Relaxed structures from a DFT study of Ruddlesden-Popper Sr3Ti2O7 with 1 Al for Ti and 1 Nb for Ti in 2 formula units; lowest arrangement found, stress-free

They can include metastable forms, forms that only their symmetry keeps from distorting, and reference structures, such as a clean host or a free molecule. Many lattices were held, and may come from another functional. Learned potentials proposed many of the starting structures, and made any amorphous part.

A crystal, started in the Ruddlesden–Popper n = 2 structure (AlNbSr6Ti2O14), relaxed in PBEsol with the lattice free:
{"group": "Amm2", "cell": {"a": 5.482, "b": 5.485, "c": 20.293}, "sites": [["Al", "2a", 0, 0, 0.9016], ["Nb", "2b", 0.5, 0, 0.4032], ["O", "2a", 0, 0, 0.1925], ["O", "2a", 0, 0, 0.8066], ["O", "2a", 0, 0, 0.999], ["O", "2b", 0.5, 0, 0.3042], ["O", "2b", 0.5, 0, 0.5003], ["O", "2b", 0.5, 0, 0.6944], ["O", "8f", 0.2462, 0.2461, 0.9038], ["O", "8f", 0.2513, 0.249, 0.5958], ["Sr", "2a", 0, 0, 0.3139], ["Sr", "2a", 0, 0, 0.501], ["Sr", "2a", 0, 0, 0.6864], ["Sr", "2b", 0.5, 0, 0.0007], ["Sr", "2b", 0.5, 0, 0.183], ["Sr", "2b", 0.5, 0, 0.8154], ["Ti", "2a", 0, 0, 0.0945], ["Ti", "2b", 0.5, 0, 0.6006]]}

A crystal, started in the Ruddlesden–Popper n = 2 structure (AlNbSr6Ti2O14), relaxed in r2SCAN+rVV10 with the lattice free:
{"group": "Amm2", "cell": {"a": 5.484, "b": 5.487, "c": 20.359}, "sites": [["Al", "2a", 0, 0, 0.9019], ["Nb", "2b", 0.5, 0, 0.4034], ["O", "2a", 0, 0, 0.1923], ["O", "2a", 0, 0, 0.8072], ["O", "2a", 0, 0, 0.9989], ["O", "2b", 0.5, 0, 0.3045], ["O", "2b", 0.5, 0, 0.5003], ["O", "2b", 0.5, 0, 0.694], ["O", "8f", 0.2459, 0.2458, 0.904], ["O", "8f", 0.2513, 0.249, 0.5956], ["Sr", "2a", 0, 0, 0.3138], ["Sr", "2a", 0, 0, 0.5008], ["Sr", "2a", 0, 0, 0.6866], ["Sr", "2b", 0.5, 0, 0.0005], ["Sr", "2b", 0.5, 0, 0.1832], ["Sr", "2b", 0.5, 0, 0.8153], ["Ti", "2a", 0, 0, 0.0942], ["Ti", "2b", 0.5, 0, 0.6003]]}

A crystal, started in the Ruddlesden–Popper n = 2 structure (AlNbSr6Ti2O14), relaxed in LDA with the lattice free:
{"group": "Amm2", "cell": {"a": 5.431, "b": 5.434, "c": 20.103}, "sites": [["Al", "2a", 0, 0, 0.9017], ["Nb", "2b", 0.5, 0, 0.4031], ["O", "2a", 0, 0, 0.1927], ["O", "2a", 0, 0, 0.8064], ["O", "2a", 0, 0, 0.9989], ["O", "2b", 0.5, 0, 0.3038], ["O", "2b", 0.5, 0, 0.5006], ["O", "2b", 0.5, 0, 0.6947], ["O", "8f", 0.2456, 0.2455, 0.9038], ["O", "8f", 0.2513, 0.2491, 0.5957], ["Sr", "2a", 0, 0, 0.3137], ["Sr", "2a", 0, 0, 0.5011], ["Sr", "2a", 0, 0, 0.6864], ["Sr", "2b", 0.5, 0, 0.0007], ["Sr", "2b", 0.5, 0, 0.183], ["Sr", "2b", 0.5, 0, 0.8153], ["Ti", "2a", 0, 0, 0.0945], ["Ti", "2b", 0.5, 0, 0.6005]]}
